Relaxed surfaces of VAl19S20Te10 (P1)

Miller indices refer to the conventional cell with roughly a = 7.1 Å, b = 25.5 Å, c = 7.1 Å, alpha = 81.9°, beta = 89.3°, gamma = 81.9°. A slab's termination, or an adsorbate's site, needn't be the most stable one. Unless it was free, the lattice is the bulk crystal's, which may come from another functional.

A (031) slab (38 Al, 40 S, 20 Te and 2 V atoms, net moment 6 μB), relaxed in r2SCAN+rVV10 with the first 24 atoms held:
100
Lattice="7.0978 0 0 3.3592 30.6225 0 0 0 26.1582" pbc="T T F"
Te 4.776 0.326 11.629
Te 1.189 6.456 11.608
Te 4.699 12.585 11.586
Te 8.222 18.698 11.56
Te 4.609 24.812 11.607
S 4.732 4.425 12.243
S 8.242 10.552 12.219
S 4.655 16.682 12.197
S 8.152 22.778 12.196
S 4.581 28.923 12.276
Te 4.738 8.491 13.047
Te 8.251 14.617 13.023
Te 4.683 20.731 12.991
Te 1.228 2.364 13.07
Te 8.164 26.837 13.088
Al 6.114 15.844 13.73
Al 6.189 3.59 13.779
Al 2.601 9.717 13.755
V 2.533 21.984 13.794
Al 6.04 28.081 13.805
S 4.696 14.699 15.148
S 6.388 17.65 15.139
S 1.183 8.572 15.173
S 2.873 11.524 15.165
Te 4.647 0.264 7.01
Al 6.713 7.341 8.046
Al 3.134 13.468 8.029
Al 6.702 19.543 8.022
Al 2.956 1.32 8.284
V 3.489 25.491 8.97
S 4.686 18.772 9.309
S 6.355 21.724 9.307
S 8.31 24.917 9.346
S 1.168 0.407 9.416
S 2.873 3.339 9.383
S 4.701 6.534 9.396
S 6.408 9.462 9.374
S 2.858 9.561 9.449
S 8.232 12.653 9.36
S 2.816 15.596 9.356
S 6.37 15.67 9.426
S 2.826 21.804 9.41
S 9.961 27.766 9.378
S 6.438 3.462 9.456
S 6.324 27.891 9.492
Al 4.64 8.545 10.435
Al 8.156 14.649 10.417
Al 4.623 20.743 10.405
Al 1.07 2.446 10.494
Al 8.136 26.91 10.473
Al 6.071 17.609 10.642
Al 8.041 21.083 10.643
Al 4.644 2.722 10.682
Al 6.131 5.416 10.692
Al 1.033 8.861 10.672
Al 2.553 11.518 10.661
Al 4.534 14.978 10.652
Al 9.533 23.612 10.732
Al 6.022 29.87 10.677
Al 4.529 27.278 10.797
S 4.528 26.943 15.136
S 4.73 2.443 15.173
S 6.437 5.412 15.179
S 8.19 20.779 15.186
S 6.245 29.898 15.206
S 2.687 23.811 15.25
S 6.165 23.891 15.319
S 2.785 17.718 15.405
S 2.872 5.482 15.521
S 6.424 11.645 15.531
S 9.753 29.95 15.551
Al 4.624 16.727 16.235
Al 7.966 22.801 16.156
Al 4.711 4.427 16.3
Al 8.249 10.565 16.298
Al 4.508 28.889 16.306
Al 5.873 1.243 16.73
Al 0.957 4.975 16.716
Al 2.362 7.411 16.718
Al 4.501 11.14 16.697
Al 5.887 13.592 16.72
Al 8.026 17.343 16.691
Al 2.509 19.706 16.674
Al 4.358 23.119 16.68
Al 5.629 25.64 16.663
Al 7.837 29.419 16.765
Te 4.72 20.722 17.416
Te 7.361 27.155 18.048
Te 0.504 2.74 18.08
Te 4.071 8.904 18.079
Te 7.547 15.117 18.09
S 1.043 6.539 18.241
S 4.552 12.7 18.224
S 8.295 18.858 18.241
S 4.401 24.732 18.21
S 4.55 0.401 18.259
Te 5.264 4.103 18.815
Te 1.718 10.232 18.814
Te 5.192 16.472 18.762
Te 5.037 28.527 18.811

A (15-1) slab (57 Al, 60 S, 30 Te and 3 V atoms, net moment 6 μB), relaxed in r2SCAN+rVV10 with the first 70 atoms held:
150
Lattice="10.1026 0 0 0.129 35.401 0 0 0 25.6219" pbc="T T F"
Al 2.561 2.681 10.815
Al 2.57 9.742 10.812
Al 2.579 16.806 10.81
Al 2.598 23.879 10.819
Al 2.662 31.033 10.816
S 5.359 6.21 10.977
S 5.369 13.271 10.976
S 5.381 20.33 10.973
S 5.419 27.478 10.986
S 5.475 34.551 10.98
S 0.306 2.68 11.109
S 0.314 9.744 11.106
S 0.324 16.806 11.104
S 0.337 23.863 11.101
S 0.404 31.053 11.088
Al 7.615 6.214 11.27
Al 7.626 13.276 11.267
Al 7.639 20.338 11.263
Al 7.672 27.447 11.282
Al 7.731 34.557 11.274
S 7.884 0.862 12.805
Al 0.038 1.145 12.812
Te 4.172 2.68 12.809
Al 0.037 4.221 12.806
S 7.884 4.515 12.809
Te 1.652 6.211 12.807
S 7.89 7.916 12.806
Al 0.044 8.208 12.807
Te 4.184 9.744 12.805
Al 0.049 11.283 12.805
S 7.896 11.576 12.807
Te 1.664 13.274 12.805
S 7.9 14.978 12.803
Al 0.055 15.269 12.805
Te 4.194 16.808 12.801
Al 10.162 18.345 12.804
S 7.906 18.64 12.805
Te 1.676 20.334 12.804
S 7.911 22.041 12.799
Al 10.169 22.329 12.802
Te 4.218 23.857 12.805
Al 10.169 25.4 12.799
S 7.917 25.72 12.798
Te 1.701 27.375 12.802
S 7.938 29.119 12.831
V 0.127 29.462 12.786
Te 4.257 30.987 12.827
Al 0.142 32.556 12.818
S 7.988 32.861 12.816
Te 1.769 34.544 12.835
Al 7.622 6.218 14.345
Al 7.632 13.279 14.342
Al 7.641 20.343 14.339
Al 7.66 27.415 14.349
Al 7.723 34.57 14.346
S 0.305 2.687 14.51
S 0.317 9.747 14.507
S 0.328 16.808 14.505
S 0.34 23.867 14.503
S 0.378 31.014 14.516
S 5.367 6.216 14.638
S 5.376 13.28 14.636
S 5.385 20.342 14.634
S 5.399 27.399 14.631
S 5.466 34.59 14.618
Al 2.561 2.693 14.804
Al 2.574 9.75 14.799
Al 2.585 16.812 14.797
Al 2.598 23.875 14.793
Al 2.631 30.983 14.812
S 5.362 6.394 7.591
S 5.37 13.449 7.589
S 5.384 20.419 7.573
S 5.456 27.729 7.586
S 5.483 34.733 7.594
Al 7.235 7.333 8.349
Al 7.242 14.386 8.348
Al 7.293 21.32 8.3
Al 7.225 0.274 8.356
Al 7.303 28.672 8.354
Al 4.882 4.769 9.237
Al 4.894 11.825 9.237
Te 6.682 23.656 9.223
V 5.14 25.947 9.23
Al 5.009 33.105 9.24
S 2.793 4.352 9.286
Te 9.252 6.192 9.256
S 2.802 11.422 9.293
Te 9.262 13.25 9.253
S 2.802 18.502 9.315
Al 4.904 18.856 9.254
Te 9.287 20.185 9.262
S 2.604 22.201 9.339
S 3.015 25.583 9.303
Te 9.288 27.448 9.26
S 2.914 32.694 9.29
Te 9.367 34.525 9.261
Al 4.635 0.698 9.428
S 2.539 0.915 9.432
Te 6.57 2.587 9.399
Al 4.649 7.76 9.426
S 2.553 7.984 9.422
Te 6.584 9.648 9.396
Al 4.657 14.815 9.423
S 2.564 15.057 9.409
Te 6.598 16.695 9.41
Al 4.698 21.853 9.364
Al 4.716 28.99 9.423
S 2.618 29.244 9.463
Te 6.655 30.935 9.486
Al 4.628 0.674 16.204
S 2.531 0.924 16.185
Te 6.562 2.625 16.166
Al 4.653 7.766 16.185
S 2.558 7.992 16.189
Te 6.587 9.658 16.213
Al 4.663 14.827 16.188
S 2.568 15.057 16.19
Te 6.598 16.716 16.214
Al 4.671 21.884 16.189
S 2.579 22.133 16.202
Te 6.605 23.768 16.2
Al 4.72 28.934 16.23
S 2.793 4.37 16.321
S 2.807 11.431 16.315
S 2.818 18.496 16.31
S 2.811 25.583 16.273
S 2.624 29.281 16.263
S 3.088 32.66 16.347
Al 4.888 4.773 16.381
Te 9.261 6.209 16.356
Al 4.9 11.833 16.374
Te 9.269 13.262 16.355
Al 4.912 18.893 16.371
Te 9.278 20.324 16.353
Al 4.914 25.937 16.351
Te 9.297 27.236 16.359
Te 6.719 30.721 16.368
V 5.21 33.035 16.367
Te 9.319 34.529 16.382
Al 7.213 0.36 17.291
Al 7.238 7.341 17.261
Al 7.249 14.4 17.261
Al 7.257 21.459 17.257
Al 7.31 28.391 17.31
S 5.365 6.407 18.023
S 5.377 13.462 18.021
S 5.387 20.518 18.02
S 5.393 27.498 18.032
S 5.496 34.8 18.032

A (1-20) slab (38 Al, 40 S, 20 Te and 2 V atoms, net moment 2 μB), relaxed in r2SCAN+rVV10 with the first 35 atoms held:
100
Lattice="7.1124 0 0 3.2564 30.6646 0 0 0 25.4878" pbc="T T F"
Te 4.65 6.486 10.933
Te 8.167 12.611 10.928
Te 4.571 18.738 10.922
Te 8.056 24.897 10.923
Te 1.139 0.366 10.957
S 8.125 16.706 11.546
S 4.526 22.837 11.525
S 7.95 28.991 11.549
S 1.092 4.459 11.558
S 4.608 10.582 11.553
Te 4.689 2.401 12.388
Te 1.094 8.524 12.379
Te 4.61 14.648 12.373
Te 8.135 20.796 12.371
Te 4.429 26.943 12.42
Al 2.55 3.625 13.092
Al 6.067 9.747 13.086
Al 2.47 15.871 13.079
Al 5.98 22.008 13.068
Al 9.394 28.166 13.102
S 1.129 2.479 14.505
S 2.821 5.43 14.505
S 4.647 8.602 14.5
S 2.783 11.625 14.55
S 6.339 11.553 14.498
S 8.165 14.726 14.496
S 2.744 17.677 14.489
S 6.307 17.742 14.539
S 4.561 20.828 14.451
S 6.225 23.826 14.466
S 7.98 27.02 14.518
S 9.672 29.971 14.514
S 6.378 5.502 14.556
S 2.637 23.936 14.563
S 6.117 30.041 14.561
Al 6.675 1.252 7.391
Al 3.086 7.375 7.381
Al 6.621 13.481 7.377
Al 6.519 25.791 7.452
Al 3.178 19.531 8.075
S 4.547 24.939 8.625
S 6.231 27.872 8.619
S 4.693 0.437 8.725
S 6.368 3.38 8.722
S 1.096 6.563 8.707
S 2.767 9.515 8.718
S 4.631 12.677 8.685
S 6.279 15.646 8.717
S 8.223 18.798 8.694
S 2.803 21.704 8.658
S 2.814 3.459 8.791
S 6.33 9.578 8.783
S 2.745 15.684 8.779
S 6.308 21.828 8.755
S 9.766 28.02 8.79
Al 4.605 2.435 9.773
Al 1.011 8.551 9.763
Al 4.541 14.644 9.772
Al 8.066 20.855 9.81
V 4.501 26.935 9.789
Al 0.977 2.752 10.012
Al 2.505 5.396 10.007
Al 4.485 8.872 10.003
Al 6.024 11.501 10.004
Al 7.989 14.979 9.996
Al 5.946 23.824 9.977
Al 7.962 27.315 9.978
Al 9.387 29.941 10.004
Al 2.432 17.537 10.058
Al 4.528 21.186 10.053
V 4.368 22.858 15.548
Al 1.058 4.475 15.573
Al 4.572 10.605 15.566
Al 8.08 16.763 15.562
Al 7.904 29.01 15.581
Al 2.387 1.21 15.896
Al 4.537 4.945 15.895
Al 5.927 7.361 15.89
Al 8.063 11.105 15.894
Al 2.363 13.524 15.893
Al 4.496 17.353 15.909
Al 6.05 19.746 15.875
Al 7.9 23.157 15.892
Al 9.179 25.684 15.93
Al 4.266 29.437 15.91
Te 8.312 20.717 16.531
Te 4.024 2.761 17.297
Te 7.555 8.912 17.29
Te 3.985 15.109 17.268
Te 3.678 27.266 17.337
S 1.224 0.281 17.494
S 4.752 6.437 17.487
S 8.302 12.582 17.487
S 4.827 18.828 17.475
S 7.941 24.726 17.456
Te 4.745 23.241 17.899
Te 1.685 4.118 18.074
Te 5.213 10.261 18.066
Te 8.756 16.443 18.053
Te 8.468 28.673 18.084

A (010) slab (38 Al, 40 S, 20 Te and 2 V atoms, net moment 4 μB), relaxed in r2SCAN+rVV10 with the first 62 atoms held:
100
Lattice="7.1124 0 0 0.1544 14.1948 0 0 0 39.5679" pbc="T T F"
Te 5.876 5.969 12.322
Te 5.953 13.066 12.322
Al 2.401 1.002 13.435
Al 2.478 8.099 13.435
S 0.592 2.433 13.557
S 4.155 2.437 13.639
S 0.67 9.53 13.557
S 4.233 9.534 13.639
Al 5.955 0.993 13.752
Al 6.032 8.09 13.752
Te 2.328 5.959 14.838
Te 2.405 13.056 14.838
Al 4.429 2.541 15.928
Al 4.506 9.638 15.928
S 5.846 0.722 16.042
S 5.924 7.82 16.042
S 5.886 4.274 16.134
S 5.963 11.372 16.134
Al 4.464 6.088 16.25
Al 4.541 13.186 16.25
Te 2.289 2.409 17.334
Te 2.366 9.506 17.334
Al 5.997 4.545 18.424
Al 6.074 11.643 18.424
S 4.193 5.982 18.539
S 4.27 13.079 18.539
S 0.637 5.982 18.628
S 0.715 13.079 18.628
Al 2.441 4.544 18.744
Al 2.518 11.642 18.744
Te 5.845 2.409 19.831
Te 5.922 9.506 19.831
Al 0.909 6.089 20.918
Al 0.986 13.186 20.918
S 2.329 4.273 21.034
S 2.406 11.37 21.034
S 2.291 0.725 21.125
S 2.368 7.822 21.125
Al 0.87 2.54 21.24
Al 0.947 9.637 21.24
Te 5.883 5.957 22.325
Te 5.96 13.054 22.325
Al 2.402 0.996 23.414
Al 2.479 8.094 23.414
S 0.598 2.433 23.53
S 0.675 9.53 23.53
S 4.155 2.433 23.618
S 4.232 9.53 23.618
Al 5.958 0.995 23.734
Al 6.035 8.093 23.734
Te 2.327 5.958 24.824
Te 2.404 13.055 24.824
Al 4.426 2.541 25.907
Al 4.504 9.638 25.907
S 5.847 0.725 26.024
S 5.924 7.822 26.024
S 5.884 4.275 26.115
S 5.961 11.372 26.115
Al 4.465 6.09 26.232
Al 4.542 13.187 26.232
Te 2.287 2.406 27.313
Te 2.364 9.504 27.313
Te 2.214 9.551 7.73
S 3.729 5.388 8.035
S 4.265 13.025 8.149
V 1.755 4.306 8.743
S 0.69 13.074 8.712
S 0.248 6.223 8.758
V 2.62 11.663 8.808
Al 5.486 5.066 9.221
Al 5.889 11.985 9.151
Te 6.384 2.602 9.4
Te 5.825 9.601 9.983
Al 0.959 6.155 10.901
Al 1.054 13.242 10.963
S 2.355 4.383 11.105
S 2.397 7.881 11.148
S 2.346 0.785 11.153
Al 0.972 9.69 11.239
S 2.414 11.441 11.16
Al 0.977 2.65 11.306
Al 6.018 4.556 28.394
Al 6.071 11.602 28.429
S 4.217 5.995 28.542
S 4.261 13.057 28.526
S 0.675 6.038 28.573
Al 2.473 4.566 28.679
Al 2.538 11.571 28.807
S 0.717 12.992 28.836
Te 6.026 9.289 29.452
Te 5.842 2.475 29.86
Al 1.137 2.263 30.622
Al 1.135 6.224 30.774
S 2.3 4.252 30.989
S 2.565 11.044 30.995
Al 1.137 12.875 31.182
Al 0.549 9.872 31.372
S 2.068 0.622 31.624
S 1.163 7.774 32.212
Te 6.544 11.801 32.731
